Relaxed crystal structures

Au3TaTe4 (P2/m), relaxed in r2SCAN+rVV10:
{"group": "P2/m", "cell": {"a": 8.073, "b": 6.812, "c": 8.054, "beta": 97.05}, "sites": [["Au", "1g", 0.5, 0, 0.5], ["Au", "1h", 0.5, 0.5, 0.5], ["Au", "2i", 0, 0.2208, 0], ["Au", "2k", 0, 0.2064, 0.5], ["Ta", "2j", 0.5, 0.2465, 0], ["Te", "2m", 0.3361, 0, 0.202], ["Te", "2n", 0.338, 0.5, 0.1994], ["Te", "4o", 0.1988, 0.2659, 0.7737]]}

Au3TaTe4 (I-42m), relaxed in r2SCAN+rVV10:
{"group": "I-42m", "cell": {"a": 6.252, "c": 12.39}, "sites": [["Ta", "2a", 0, 0, 0], ["Au", "2b", 0, 0, 0.5], ["Au", "4d", 0, 0.5, 0.25], ["Te", "8i", 0.2433, 0.2433, 0.1226]]}

Au3TaTe4 (P-43m), relaxed in PBEsol:
{"group": "P-43m", "cell": {"a": 6.203}, "sites": [["Au", "3c", 0, 0.5, 0.5], ["Ta", "1b", 0.5, 0.5, 0.5], ["Te", "4e", 0.2474, 0.2474, 0.2474]]}
